Relaxed structures from a DFT study of Y in place of Hf at the 180° domain wall on (100) in polar orthorhombic (Pca21) Hf0.5Zr0.5O2

They can include metastable forms and reference structures, such as a clean host or a free molecule. Learned potentials proposed many of the starting structures, and made any amorphous part.

The defect with the wall at one place (Hf31O128YZr32, charge -1), relaxed in r2SCAN+rVV10:
192
Lattice="5.0629 5.039 0 -5.0629 5.039 0 -0.0854 -0.0874 41.9046" pbc="T T T"
Hf -4.946 4.941 0.155
Hf 0.117 4.941 0.155
O -2.814 5.785 0.586
O 2.248 5.785 0.586
O -1.225 3.429 1.255
O -1.225 8.469 1.255
O 1.291 3.6 1.363
O 1.291 8.639 1.363
O -0.466 0.802 1.92
O -0.466 5.841 1.921
Zr -2.415 4.909 2.438
Zr 2.648 4.909 2.438
Hf 0.072 2.573 2.768
Hf 0.071 7.612 2.768
O -3.099 6.659 3.221
O 1.964 6.659 3.221
O -1.167 3.946 3.849
O 3.895 3.946 3.849
O -3.72 3.933 3.984
O 1.343 3.933 3.984
O -0.593 1.571 4.506
O -0.593 6.61 4.506
Zr -2.454 2.56 5.05
Zr -2.455 7.599 5.05
Hf 0.076 4.9 5.388
Hf 0.076 9.939 5.388
O -3.144 5.875 5.866
O 1.919 5.874 5.866
O -1.184 3.53 6.447
O -1.184 8.568 6.447
O 1.332 3.534 6.606
O 1.332 8.573 6.606
O -0.611 0.861 7.121
O -0.61 5.9 7.121
Zr -2.464 4.908 7.676
Zr 2.599 4.908 7.676
Hf 0.063 2.565 8.008
Hf 0.063 7.604 8.008
O -3.161 6.628 8.491
O 1.902 6.628 8.491
O -1.195 3.933 9.061
O 3.868 3.933 9.06
O -3.742 3.932 9.225
O 1.321 3.932 9.225
O -0.625 1.562 9.736
O -0.625 6.601 9.736
Zr -2.476 2.556 10.3
Zr -2.476 7.595 10.301
Hf 0.053 4.9 10.631
Hf 0.053 9.939 10.631
O -3.172 5.874 11.11
O 1.89 5.874 11.11
O -1.204 3.53 11.678
O -1.204 8.57 11.677
O 1.311 3.532 11.844
O 1.311 8.571 11.843
O -0.636 0.864 12.352
O -0.636 5.902 12.353
Zr -2.486 4.905 12.925
Zr 2.577 4.905 12.925
Hf 0.044 2.561 13.255
Hf 0.045 7.599 13.255
O -3.181 6.627 13.727
O 1.882 6.627 13.728
O -1.213 3.93 14.299
O 3.849 3.929 14.294
O -3.761 3.929 14.46
O 1.301 3.929 14.463
O -0.643 1.557 14.971
O -0.642 6.595 14.973
Zr -2.495 2.554 15.549
Zr 2.568 2.554 15.549
Hf 0.037 4.898 15.882
Hf 0.037 9.937 15.879
O -3.184 5.866 16.342
O 1.876 5.869 16.345
O -1.221 3.528 16.922
O -1.221 8.568 16.908
O 1.292 3.527 17.08
O 1.293 8.562 17.074
O -0.643 0.866 17.593
O -0.646 5.897 17.601
Zr -2.504 4.902 18.169
Zr 2.565 4.898 18.17
Hf 0.031 2.562 18.512
Hf 0.035 7.592 18.506
O -3.184 6.635 18.955
O 1.88 6.624 18.967
O 3.844 3.926 19.511
O -1.23 3.934 19.551
O -3.774 3.943 19.665
O 1.292 3.939 19.696
O -0.639 1.566 20.236
O -0.611 6.617 20.261
Zr -2.528 2.561 20.792
Zr 2.563 2.578 20.786
Hf -4.996 4.913 21.116
Hf 0.016 4.869 21.153
O -3.118 5.867 21.558
O 1.865 5.874 21.633
O -1.282 8.674 22.106
O -1.247 3.453 22.182
O 1.315 8.593 22.233
O 1.262 3.482 22.304
O -0.426 0.778 22.947
O -0.586 5.69 22.923
Zr -2.515 4.908 23.398
Zr 2.586 4.904 23.414
Hf 0.024 2.59 23.746
Y 0.033 7.592 23.71
O -2.786 6.793 24.12
O 2.432 6.752 24.159
O -1.306 3.853 24.902
O 1.192 4.137 24.865
O -3.82 4.183 24.937
O 3.709 3.896 24.961
O 0.228 1.719 25.615
O 0.348 6.722 25.705
Zr -2.701 2.581 26.027
Zr 2.345 2.595 26.017
Hf -0.131 4.923 26.359
Hf 4.93 4.911 26.359
O -2.07 5.859 26.794
O 2.985 5.855 26.849
O 1.126 3.526 27.458
O 1.127 8.562 27.49
O -1.395 3.558 27.595
O -1.392 8.589 27.598
O 0.518 0.855 28.144
O 0.487 5.854 28.195
Zr -2.672 4.92 28.628
Zr 2.39 4.92 28.637
Hf -0.137 2.583 28.971
Hf -0.133 7.616 28.97
O 3.076 6.648 29.489
O -1.998 6.652 29.479
O -3.936 3.949 30.071
O 1.125 3.936 30.07
O 3.671 3.948 30.221
O -1.393 3.952 30.219
O 0.535 1.583 30.753
O 0.538 6.628 30.764
Zr -2.663 2.569 31.256
Zr 2.399 2.565 31.254
Hf -0.125 4.908 31.592
Hf -0.126 9.945 31.593
O -1.973 5.881 32.113
O 3.09 5.883 32.116
O 1.13 3.544 32.681
O 1.131 8.583 32.684
O -1.386 3.534 32.837
O -1.387 8.572 32.837
O 0.551 0.867 33.37
O 0.548 5.903 33.373
Zr -2.654 4.918 33.878
Zr 2.409 4.918 33.878
Hf -0.122 2.577 34.216
Hf -0.122 7.616 34.216
O -1.966 6.641 34.735
O 3.097 6.641 34.735
O -3.927 3.938 35.298
O 1.136 3.938 35.298
O -1.381 3.952 35.45
O 3.682 3.952 35.45
O 0.551 1.578 35.995
O 0.552 6.618 35.996
Zr -2.651 2.566 36.499
Zr 2.412 2.566 36.499
Hf -0.116 4.904 36.841
Hf -0.116 9.943 36.841
O -1.968 5.874 37.349
O 3.095 5.874 37.349
O 1.14 3.546 37.919
O 1.141 8.585 37.92
O -1.381 3.518 38.044
O -1.381 8.557 38.044
O 0.519 0.839 38.641
O 0.519 5.877 38.641
Zr -2.627 4.905 39.116
Zr 2.436 4.906 39.117
Hf -0.143 2.575 39.453
Hf -0.144 7.614 39.453
O -2.1 6.708 39.927
O 2.963 6.708 39.928
O -3.848 3.855 40.541
O 1.215 3.856 40.541
O -1.305 4.067 40.64
O 3.758 4.067 40.64
O 0.198 1.665 41.278
O 0.196 6.704 41.278
Zr -2.64 2.525 41.734
Zr 2.423 2.525 41.734

The defect with the wall at one place (Hf31O128YZr32, charge -1), relaxed in r2SCAN+rVV10:
192
Lattice="5.0629 5.039 0 -5.0629 5.039 0 -0.0854 -0.0874 41.9046" pbc="T T T"
Hf -4.945 4.937 0.155
Hf 0.118 4.937 0.155
O -2.814 5.783 0.585
O 2.249 5.783 0.585
O -1.222 3.428 1.254
O -1.222 8.467 1.255
O 1.295 3.597 1.362
O 1.295 8.636 1.362
O -0.462 0.799 1.921
O -0.462 5.839 1.921
Zr -2.412 4.907 2.438
Zr 2.651 4.907 2.438
Hf 0.076 2.571 2.769
Hf 0.076 7.61 2.769
O -3.094 6.657 3.222
O 1.969 6.657 3.221
O -1.162 3.945 3.849
O 3.901 3.945 3.849
O -3.714 3.932 3.984
O 1.349 3.932 3.985
O -0.587 1.569 4.506
O -0.587 6.608 4.506
Zr -2.448 2.559 5.051
Zr -2.448 7.598 5.051
Hf 0.083 4.898 5.389
Hf 0.083 9.937 5.389
O -3.136 5.873 5.867
O 1.927 5.873 5.867
O -1.176 3.528 6.447
O -1.176 8.567 6.447
O 1.34 3.533 6.607
O 1.34 8.572 6.607
O -0.602 0.86 7.122
O -0.602 5.899 7.122
Zr -2.455 4.907 7.677
Zr 2.608 4.907 7.677
Hf 0.073 2.564 8.01
Hf 0.073 7.603 8.01
O -3.151 6.627 8.492
O 1.912 6.628 8.492
O -1.184 3.933 9.062
O 3.879 3.932 9.061
O -3.731 3.93 9.226
O 1.332 3.93 9.227
O -0.614 1.561 9.737
O -0.613 6.6 9.738
Zr -2.465 2.555 10.302
Zr -2.465 7.594 10.302
Hf 0.065 4.899 10.633
Hf 0.065 9.938 10.633
O -3.16 5.873 11.112
O 1.902 5.874 11.112
O -1.192 3.529 11.68
O -1.191 8.568 11.678
O 1.323 3.532 11.847
O 1.324 8.57 11.846
O -0.623 0.863 12.354
O -0.623 5.901 12.355
Zr -2.472 4.904 12.928
Zr 2.591 4.904 12.927
Hf 0.058 2.56 13.258
Hf 0.058 7.598 13.257
O -3.168 6.625 13.73
O 1.895 6.625 13.731
O -1.199 3.93 14.3
O 3.864 3.929 14.296
O -3.746 3.927 14.465
O 1.316 3.927 14.467
O -0.63 1.556 14.972
O -0.629 6.593 14.973
Zr -2.48 2.553 15.553
Zr -2.479 7.592 15.552
Hf 0.051 4.897 15.884
Hf 0.052 9.937 15.881
O -3.172 5.868 16.348
O 1.888 5.87 16.349
O -1.206 3.526 16.924
O -1.205 8.567 16.91
O 1.308 3.529 17.088
O 1.309 8.565 17.081
O -0.633 0.867 17.591
O -0.636 5.899 17.596
Zr -2.487 4.901 18.175
Zr 2.581 4.9 18.175
Hf 0.047 2.558 18.514
Hf 0.049 7.591 18.507
O -3.178 6.626 18.964
O 1.887 6.62 18.975
O 3.861 3.926 19.513
O -1.211 3.934 19.554
O -3.758 3.938 19.684
O 1.312 3.929 19.71
O -0.642 1.553 20.222
O -0.619 6.6 20.238
Zr -2.505 2.557 20.8
Zr 2.582 2.57 20.794
Hf -4.996 4.912 21.123
Hf 0.036 4.873 21.154
O -3.172 5.906 21.596
O 1.854 5.896 21.642
O -1.246 8.639 22.109
O -1.203 3.435 22.186
O 1.301 3.524 22.344
O 1.349 8.621 22.261
O -0.548 0.818 22.916
O -0.679 5.756 22.856
Zr -2.488 4.886 23.409
Zr 2.612 4.888 23.435
Y 0.059 7.573 23.737
Hf 0.061 2.559 23.768
O -3.089 6.673 24.223
O 2.096 6.646 24.26
O -1.206 3.911 24.837
O 1.291 3.966 24.946
O 3.81 3.985 24.912
O -3.724 3.994 24.989
O -0.455 1.64 25.626
O -0.564 6.622 25.714
Zr -2.473 2.559 26.032
Zr -2.495 7.584 26.044
Hf -4.995 4.873 26.367
Hf 0.089 4.874 26.38
O -2.913 5.745 26.799
O 2.209 5.738 26.783
O 1.211 3.319 27.547
O -1.31 3.666 27.53
O 1.206 8.359 27.538
O -1.316 8.674 27.548
O 0.146 0.711 28.274
O 0.223 5.738 28.288
Zr -2.726 4.89 28.65
Zr 2.364 4.894 28.655
Hf -0.15 2.561 28.982
Hf -0.144 7.585 28.974
O -2.112 6.677 29.419
O 2.935 6.699 29.422
O -3.945 3.963 30.096
O 1.127 3.962 30.102
O -1.397 3.923 30.213
O 3.668 3.916 30.219
O 0.486 1.605 30.774
O 0.481 6.649 30.786
Zr -2.686 2.564 31.256
Zr 2.381 2.562 31.254
Hf -0.141 4.898 31.591
Hf 4.92 4.897 31.592
O -2.006 5.863 32.091
O 3.057 5.865 32.089
O 1.119 3.532 32.69
O 1.117 8.574 32.69
O -1.399 3.529 32.834
O -1.399 8.568 32.836
O 0.527 0.854 33.373
O 0.528 5.891 33.375
Zr -2.668 4.911 33.875
Zr 2.394 4.91 33.875
Hf -0.132 2.572 34.215
Hf -0.133 7.61 34.215
O -1.982 6.637 34.726
O 3.081 6.637 34.725
O -3.936 3.934 35.299
O 1.127 3.934 35.299
O -1.39 3.946 35.448
O 3.673 3.946 35.448
O 0.54 1.575 35.994
O 0.54 6.614 35.995
Zr -2.659 2.561 36.496
Zr 2.404 2.561 36.497
Hf -0.122 4.898 36.839
Hf -0.123 9.937 36.839
O -1.976 5.867 37.345
O 3.087 5.867 37.345
O 1.136 3.54 37.919
O 1.136 8.579 37.918
O -1.385 3.513 38.042
O -1.386 8.552 38.042
O 0.513 0.832 38.639
O 0.513 5.871 38.64
Zr -2.631 4.901 39.115
Zr 2.432 4.901 39.115
Hf -0.147 2.57 39.452
Hf -0.147 7.608 39.452
O -2.104 6.704 39.924
O 2.958 6.704 39.924
O -3.849 3.85 40.541
O 1.214 3.85 40.541
O -1.306 4.062 40.639
O 3.757 4.062 40.639
O 0.191 1.66 41.277
O 0.191 6.699 41.277
Zr -2.637 2.522 41.733
Zr 2.426 2.522 41.733

The defect with the wall at one place (Hf31O128YZr32, charge -1), relaxed in r2SCAN+rVV10:
192
Lattice="5.0629 5.039 0 -5.0629 5.039 0 -0.0854 -0.0874 41.9046" pbc="T T T"
Hf -4.949 4.938 0.155
Hf 0.115 4.938 0.155
O -2.817 5.785 0.586
O 2.246 5.785 0.586
O -1.224 3.43 1.255
O -1.224 8.469 1.255
O 1.293 3.598 1.363
O 1.293 8.637 1.362
O -0.465 0.802 1.921
O -0.466 5.841 1.921
Zr -2.414 4.909 2.438
Zr 2.65 4.909 2.438
Hf 0.074 2.573 2.769
Hf 0.074 7.612 2.769
O -3.096 6.659 3.223
O 1.967 6.659 3.223
O -1.163 3.947 3.849
O 3.899 3.947 3.849
O -3.716 3.934 3.985
O 1.347 3.934 3.985
O -0.589 1.572 4.507
O -0.589 6.611 4.507
Zr -2.449 2.563 5.051
Zr -2.449 7.602 5.051
Hf 0.082 4.902 5.389
Hf 0.082 9.941 5.388
O -3.138 5.877 5.867
O 1.925 5.877 5.867
O -1.177 3.532 6.447
O -1.176 8.571 6.447
O 1.34 3.537 6.607
O 1.34 8.576 6.607
O -0.603 0.865 7.122
O -0.602 5.904 7.122
Zr -2.455 4.911 7.677
Zr 2.608 4.911 7.677
Hf 0.073 2.568 8.01
Hf 0.073 7.607 8.01
O -3.151 6.632 8.492
O 1.912 6.632 8.492
O -1.183 3.937 9.061
O 3.88 3.937 9.061
O -3.73 3.935 9.227
O 1.332 3.935 9.227
O -0.614 1.566 9.737
O -0.614 6.604 9.737
Zr -2.464 2.561 10.302
Zr -2.464 7.6 10.302
Hf 0.067 4.905 10.633
Hf 0.067 9.944 10.633
O -3.16 5.88 11.113
O 1.903 5.88 11.113
O -1.19 3.536 11.679
O -1.19 8.575 11.678
O 1.326 3.539 11.847
O 1.326 8.577 11.846
O -0.622 0.871 12.354
O -0.622 5.909 12.354
Zr -2.47 4.912 12.928
Zr 2.593 4.912 12.927
Hf 0.061 2.567 13.257
Hf 0.061 7.605 13.257
O -3.166 6.632 13.731
O 1.897 6.632 13.732
O -1.195 3.937 14.299
O 3.868 3.936 14.294
O -3.743 3.934 14.465
O 1.32 3.934 14.468
O -0.628 1.563 14.971
O -0.628 6.601 14.972
Zr -2.475 2.562 15.553
Zr -2.475 7.601 15.552
Hf 0.056 4.906 15.884
Hf 0.056 9.946 15.881
O -3.169 5.878 16.349
O 1.891 5.881 16.351
O -1.2 3.536 16.922
O -1.2 8.577 16.909
O 1.314 3.54 17.09
O 1.315 8.575 17.083
O -0.631 0.879 17.589
O -0.634 5.911 17.594
Zr -2.482 4.912 18.175
Zr 2.587 4.911 18.176
Hf 0.052 2.568 18.514
Hf 0.054 7.601 18.507
O -3.176 6.634 18.966
O 1.889 6.628 18.977
O 3.868 3.937 19.512
O -1.204 3.944 19.551
O -3.752 3.947 19.689
O 1.319 3.938 19.715
O -0.644 1.561 20.217
O -0.62 6.606 20.231
Zr -2.497 2.569 20.802
Zr 2.59 2.58 20.796
Hf -4.992 4.925 21.124
Hf 0.041 4.886 21.154
O -3.179 5.927 21.602
O 1.85 5.916 21.651
O -1.237 8.648 22.11
O -1.193 3.452 22.181
O -3.701 3.602 22.272
O 1.31 3.542 22.355
O -0.69 5.788 22.836
O -0.563 0.838 22.902
Zr -2.476 4.905 23.414
Zr 2.616 4.901 23.437
Y 0.072 7.586 23.74
Hf 0.065 2.565 23.771
O -3.117 6.663 24.246
O 2.078 6.63 24.29
O -1.19 3.929 24.825
O 3.828 4.017 24.914
O -3.699 3.987 25.028
O 1.304 3.958 24.977
O -0.517 1.622 25.591
O -0.656 6.585 25.637
Zr -2.449 2.572 26.047
Zr -2.473 7.61 26.051
Hf -4.995 4.894 26.392
Hf 0.064 4.896 26.394
O -3.131 5.869 26.913
O 1.932 5.858 26.89
O -1.207 3.565 27.483
O -1.21 8.588 27.505
O 1.309 3.509 27.598
O 1.308 8.547 27.598
O -0.528 0.822 28.249
O -0.504 5.84 28.28
Zr -2.486 4.928 28.664
Zr 2.573 4.923 28.661
Hf 0.083 2.589 28.995
Hf 0.081 7.627 28.994
O -2.869 6.781 29.41
O 2.195 6.779 29.405
O -1.305 3.813 30.157
O 3.757 3.819 30.161
O 1.213 4.149 30.165
O -3.85 4.151 30.164
O 0.19 1.716 30.888
O 0.195 6.761 30.896
Zr -2.706 2.578 31.277
Zr 2.359 2.582 31.28
Hf -0.143 4.914 31.601
Hf 4.92 4.911 31.603
O -2.114 5.82 32.036
O 2.947 5.82 32.038
O 1.126 3.505 32.719
O 1.127 8.544 32.72
O -1.392 3.549 32.833
O -1.392 8.588 32.836
O 0.488 0.824 33.399
O 0.486 5.861 33.401
Zr -2.678 4.906 33.878
Zr 2.383 4.906 33.88
Hf -0.139 2.571 34.217
Hf -0.139 7.61 34.218
O -2.005 6.646 34.707
O 3.058 6.646 34.707
O -3.94 3.936 35.31
O 1.122 3.936 35.31
O -1.394 3.943 35.449
O 3.669 3.942 35.45
O 0.526 1.579 36
O 0.527 6.618 36.001
Zr -2.666 2.561 36.498
Zr 2.396 2.561 36.497
Hf -0.127 4.896 36.841
Hf -0.127 9.935 36.841
O -1.986 5.864 37.34
O 3.077 5.865 37.34
O 1.133 3.538 37.923
O 1.133 8.577 37.923
O -1.39 3.512 38.043
O -1.39 8.551 38.043
O 0.506 0.83 38.642
O 0.506 5.869 38.642
Zr -2.635 4.901 39.115
Zr 2.428 4.901 39.115
Hf -0.15 2.57 39.453
Hf -0.15 7.609 39.453
O -2.11 6.705 39.923
O 2.953 6.705 39.923
O -3.852 3.852 40.542
O 1.211 3.851 40.542
O -1.309 4.064 40.639
O 3.754 4.063 40.639
O 0.185 1.662 41.279
O 0.186 6.701 41.279
Zr -2.639 2.524 41.734
Zr 2.424 2.524 41.734
